Triclinic CaMg3Bi2N6 from first principles

CaMg3Bi2N6 was modelled from Mg2AsN3 (Cmc21; itself a constructed crystal) by replacing 25% of the Mg by Ca in an ordered pattern, then replacing As by Bi.

How was it computed?
Our DFT code relaxed the cell in r2SCAN, with our DFT code's soft PAW datasets, plane waves to 500 eV, Gaussian smearing of 0.02 eV. That geometry also served for the hybrid HSE06 (VASP). A copy was also relaxed with PBEsol (our DFT code).

Computing times, on virtual CPUs of a shared AMD EPYC server
Method | k-points | One run
r2SCAN (our DFT code) | 5×5×5 | 2.4 min on 1 CPU
PBEsol (our DFT code) | 5×5×5 | 84 s on 1 CPU
SCAN (VASP) | 5×5×5 | not given
HLE17 (VASP) | 5×5×5 | not given
HISS+SOC (our DFT code) | 3×3×3 | 5.2 min on 2 CPUs
HSE06 (VASP) | 3×3×3 | not given
One run is the wall time to compute the 12-atom cell from scratch, at fixed geometry with those k-points, plus any analysis of its bands, orbitals and charges, which differs between methods.

Spin-orbit coupling is left out of the properties listed below, though the crystal holds Bi.

Where are the atoms?
The crystal is triclinic, P1 (No. 1), with a = 5.558 Å, b = 6.159 Å, c = 6.174 Å, α = 119.6°, β = 90.1°, γ = 90.0°. Its sites are N (0.112, 0.329, 0.965), (0.610, 0.665, 0.998), (0.574, 0.334, 0.333), (0.121, 0.701, 0.697), (0.618, 0.002, 0.665), (0.121, 0.968, 0.339); Ca (0.013, 0.335, 0.346); Mg (0.493, 0.677, 0.663), (0.993, 0.993, 0.660), (0.493, 0.998, 0.340); Bi (0.501, 0.318, 0.990), (0.004, 0.681, 0.003).

What does the calculation predict?
Property | r2SCAN | HSE06 | PBEsol
Band gap (eV) | 0.91 | 1.64 | 0.56
Formation energy (eV/atom) | −0.223 | n/a | −0.167
Volume per atom (Å³) | 15.32 | n/a | 15.27
Bulk modulus (GPa) | n/a | n/a | 100

In r2SCAN the gap is nearly direct; the valence edge is mainly N p; the conduction edge is mainly N p and N s. The hybrid HISS+SOC in our DFT code disagrees on the band gap, giving 2.28 eV.

What is known of its stability?
At 0 K, r2SCAN finds no imaginary vibration at the zone centre.